Relaxed structures from a DFT study of these cases:
- the reaction Al* + CF3COOH(g) → Al(CF3COO)* + H* (on O) at a top Al atom (originally bonded to 3 O) on bare amorphous Al2O3
- a top Al atom (originally bonded to 3 O) carrying 1 CF3COO (the surface has 1 H on its O atoms) on bare amorphous Al2O3

They can include metastable forms and reference structures, such as a clean host or a free molecule. Learned potentials proposed many of the starting structures, and made any amorphous part.

A slab (Al36C2F3H7O59), relaxed in r2SCAN+rVV10 with the first 52 atoms held:
107
Lattice="10.3634 0 0 -0.0736 10.699 0 0 0 30" pbc="T T F"
H 0.559 4.656 6
H 9.607 0.713 6.199
H 5.632 10.403 6.731
O 0.467 5.129 6.829
O 9.748 10.666 6.761
H 9.216 6.821 7.071
O 5.081 10.394 7.52
H 5.85 3.325 7.611
H 1.074 0.032 7.696
O 8.667 6.339 7.703
O 9.895 2.857 7.856
O 7.309 9.059 7.923
O 7.394 1.112 8.008
O 5.21 2.731 8.013
O 2.407 3.369 8.13
Al 9.449 4.684 8.081
Al 1.776 5.05 8.104
O 2.843 6.349 8.106
Al 8.641 10.293 8.097
O 1.708 0.529 8.281
Al 1.059 2.227 8.485
Al 5.694 1.061 8.626
O 7.882 4.029 8.639
O 9.609 8.793 8.656
Al 8.473 2.212 8.85
Al 5.698 9.097 8.78
Al 8.071 7.672 8.858
O 3.776 9.044 9.201
Al 3.864 3.176 9.336
O 0.419 4.942 9.326
O 9.387 0.712 9.424
Al 3.141 7.388 9.432
O 4.031 1.361 9.509
O 6.329 7.542 9.528
Al 2.936 10.63 9.5
O 5.972 10.427 9.972
Al 6.879 4.149 10.114
O 0.801 2.328 10.245
O 5.134 4.168 10.174
Al 10.305 8.272 10.16
O 1.593 7.613 10.329
O 9.011 7.104 10.36
O 7.605 2.534 10.503
O 2.728 4.054 10.619
Al 0.226 0.58 10.739
O 4.096 6.629 10.674
Al 0.954 4.024 10.781
O 1.936 10.629 10.955
O 7.274 5.504 11.122
Al 5.875 6.843 11.183
O 9.971 9.604 11.252
Al 4.009 4.947 11.604
Al 5.898 10.119 11.663
Al 8.982 6.065 11.775
Al 8.085 1.842 11.997
O 10.133 4.588 12.018
Al 1.819 7.172 12.03
O 6.287 8.397 12.132
O 9.765 1.437 12.152
O 0.072 7.279 12.423
O 7.245 0.381 12.495
O 4.411 10.572 12.49
O 2.43 5.616 12.609
O 4.575 3.507 12.692
O 5.197 5.979 12.665
Al 2.525 10.387 12.71
O 2.489 8.53 12.898
O 2.339 1.597 13.13
Al 10.207 8.953 13.083
Al 0.612 1.459 13.443
O 7.577 2.832 13.417
O 8.527 5.849 13.519
O 0.756 10.433 13.499
Al 3.489 2.668 13.817
Al 5.908 3.266 13.828
Al 6.883 8.34 13.792
O 8.528 9.042 13.824
Al 9.869 4.616 13.871
Al 7.763 10.619 14.149
O 10.323 2.874 14.244
Al 4.819 0.07 14.257
Al 2.35 5.388 14.365
Al 5.037 6.1 14.373
O 4.987 1.824 14.499
O 6.217 9.84 14.577
O 3.254 10.072 14.727
O 0.729 8.275 14.839
Al 2.529 8.469 14.769
Al 8.687 2.625 14.907
O 2.977 3.905 14.864
O 6.02 4.668 14.905
O 0.667 5.549 14.853
O 3.429 6.749 14.867
O 6.437 7.081 14.879
Al 7.605 5.636 15.033
O 8.51 0.986 15.267
O 8.646 4.255 15.441
Al 0.09 6.958 15.72
O 8.725 6.774 16.127
H 8.272 7.543 16.487
O 2.667 8.402 16.751
O 0.943 7.06 17.318
C 1.974 7.772 17.552
C 2.381 7.795 19.041
F 3.366 8.656 19.267
F 2.792 6.571 19.403
F 1.335 8.13 19.803

A slab (Al36C2F3H7O59), relaxed in r2SCAN+rVV10 with the first 52 atoms held:
107
Lattice="10.3634 0 0 -0.0736 10.699 0 0 0 30" pbc="T T F"
H 0.559 4.656 6
H 9.607 0.713 6.199
H 5.632 10.403 6.731
O 0.467 5.129 6.829
O 9.748 10.666 6.761
H 9.216 6.821 7.071
O 5.081 10.394 7.52
H 5.85 3.325 7.611
H 1.074 0.032 7.696
O 8.667 6.339 7.703
O 9.895 2.857 7.856
O 7.309 9.059 7.923
O 7.394 1.112 8.008
O 5.21 2.731 8.013
O 2.407 3.369 8.13
Al 9.449 4.684 8.081
Al 1.776 5.05 8.104
O 2.843 6.349 8.106
Al 8.641 10.293 8.097
O 1.708 0.529 8.281
Al 1.059 2.227 8.485
Al 5.694 1.061 8.626
O 7.882 4.029 8.639
O 9.609 8.793 8.656
Al 8.473 2.212 8.85
Al 5.698 9.097 8.78
Al 8.071 7.672 8.858
O 3.776 9.044 9.201
Al 3.864 3.176 9.336
O 0.419 4.942 9.326
O 9.387 0.712 9.424
Al 3.141 7.388 9.432
O 4.031 1.361 9.509
O 6.329 7.542 9.528
Al 2.936 10.63 9.5
O 5.972 10.427 9.972
Al 6.879 4.149 10.114
O 0.801 2.328 10.245
O 5.134 4.168 10.174
Al 10.305 8.272 10.16
O 1.593 7.613 10.329
O 9.011 7.104 10.36
O 7.605 2.534 10.503
O 2.728 4.054 10.619
Al 0.226 0.58 10.739
O 4.096 6.629 10.674
Al 0.954 4.024 10.781
O 1.936 10.629 10.955
O 7.274 5.504 11.122
Al 5.875 6.843 11.183
O 9.971 9.604 11.252
Al 4.009 4.947 11.604
Al 5.889 10.114 11.677
Al 8.96 6.045 11.778
Al 8.097 1.831 11.997
O 10.144 4.613 12.006
Al 1.83 7.173 12.045
O 6.287 8.393 12.144
O 9.779 1.379 12.175
O 7.252 0.369 12.478
O 0.1 7.331 12.477
O 4.4 10.545 12.54
O 2.451 5.627 12.624
O 4.578 3.473 12.685
O 5.203 5.955 12.652
Al 2.526 10.363 12.689
O 2.543 8.52 12.904
Al 10.107 9.007 12.945
O 2.341 1.504 13.211
O 7.586 2.807 13.414
Al 0.595 1.38 13.518
O 8.543 5.852 13.512
O 0.769 10.326 13.539
Al 3.498 2.633 13.821
Al 5.918 3.251 13.834
Al 6.897 8.336 13.816
O 8.539 9.042 13.785
Al 9.902 4.64 13.887
Al 7.789 10.618 14.138
O -0.002 2.881 14.202
Al 4.843 0.04 14.322
Al 2.382 5.387 14.394
Al 5.091 6.061 14.371
O 5 1.802 14.507
O 6.267 9.85 14.589
Al 2.655 8.384 14.723
O 3.004 3.888 14.848
O 0.705 5.556 14.842
Al 8.729 2.629 14.881
O 6.072 4.648 14.9
O 3.508 6.725 14.897
O 6.452 7.065 14.861
O 3.395 9.932 14.919
Al 7.665 5.67 15.064
O 8.664 0.968 15.18
O 8.684 4.245 15.424
O 1.083 8.16 15.365
Al 0.193 6.846 15.954
O 8.765 6.787 16.103
H 8.614 6.76 17.088
O 0.684 6.395 17.617
C 10.27 6.247 18.636
O 9.069 6.459 18.689
F 1.199 4.532 19.623
C 0.663 5.735 19.882
F 1.658 6.574 20.2
F 10.22 5.619 20.93

A slab (Al36C2F3H7O59), relaxed in r2SCAN+rVV10 with the first 52 atoms held:
107
Lattice="10.3634 0 0 -0.0736 10.699 0 0 0 30" pbc="T T F"
H 0.559 4.656 6
H 9.607 0.713 6.199
H 5.632 10.403 6.731
O 0.467 5.129 6.829
O 9.748 10.666 6.761
H 9.216 6.821 7.071
O 5.081 10.394 7.52
H 5.85 3.325 7.611
H 1.074 0.032 7.696
O 8.667 6.339 7.703
O 9.895 2.857 7.856
O 7.309 9.059 7.923
O 7.394 1.112 8.008
O 5.21 2.731 8.013
O 2.407 3.369 8.13
Al 9.449 4.684 8.081
Al 1.776 5.05 8.104
O 2.843 6.349 8.106
Al 8.641 10.293 8.097
O 1.708 0.529 8.281
Al 1.059 2.227 8.485
Al 5.694 1.061 8.626
O 7.882 4.029 8.639
O 9.609 8.793 8.656
Al 8.473 2.212 8.85
Al 5.698 9.097 8.78
Al 8.071 7.672 8.858
O 3.776 9.044 9.201
Al 3.864 3.176 9.336
O 0.419 4.942 9.326
O 9.387 0.712 9.424
Al 3.141 7.388 9.432
O 4.031 1.361 9.509
O 6.329 7.542 9.528
Al 2.936 10.63 9.5
O 5.972 10.427 9.972
Al 6.879 4.149 10.114
O 0.801 2.328 10.245
O 5.134 4.168 10.174
Al 10.305 8.272 10.16
O 1.593 7.613 10.329
O 9.011 7.104 10.36
O 7.605 2.534 10.503
O 2.728 4.054 10.619
Al 0.226 0.58 10.739
O 4.096 6.629 10.674
Al 0.954 4.024 10.781
O 1.936 10.629 10.955
O 7.274 5.504 11.122
Al 5.875 6.843 11.183
O 9.971 9.604 11.252
Al 4.009 4.947 11.604
Al 5.886 10.121 11.672
Al 8.957 6.039 11.77
Al 8.098 1.84 12
O 10.147 4.609 11.994
Al 1.826 7.144 12.065
O 6.292 8.401 12.132
O 9.777 1.377 12.176
O 7.246 0.378 12.483
O 0.085 7.329 12.483
O 4.396 10.532 12.533
O 5.231 5.953 12.641
O 4.602 3.466 12.655
O 2.47 5.625 12.692
Al 2.518 10.354 12.693
O 2.499 8.523 12.917
Al 10.1 9.011 12.936
O 2.337 1.491 13.181
O 7.595 2.817 13.421
Al 0.598 1.382 13.513
O 8.537 5.815 13.493
O 0.748 10.325 13.562
Al 3.505 2.621 13.767
Al 5.919 3.255 13.827
Al 6.897 8.347 13.794
O 8.538 9.057 13.802
Al 9.923 4.635 13.86
Al 7.775 10.637 14.144
O -0.01 2.874 14.206
Al 4.837 0.042 14.31
Al 5.116 6.082 14.352
O 5.008 1.798 14.48
Al 2.413 5.399 14.549
O 6.259 9.844 14.59
Al 2.658 8.39 14.734
O 3.005 3.843 14.807
O 0.685 5.566 14.824
Al 8.725 2.644 14.898
O 6.078 4.657 14.889
O 3.573 6.789 14.851
O 6.496 7.075 14.862
O 3.376 9.956 14.902
Al 7.672 5.649 15.043
O 8.612 0.986 15.217
O 8.701 4.261 15.448
O 1.136 8.131 15.486
Al 0.22 6.801 16.002
O 8.782 6.807 16.084
H 8.348 7.599 16.411
O 2.583 5.457 16.914
O 0.624 6.245 17.662
C 1.777 5.692 17.801
C 2.094 5.295 19.258
F 3.353 4.885 19.389
F 1.282 4.296 19.638
F 1.898 6.329 20.086
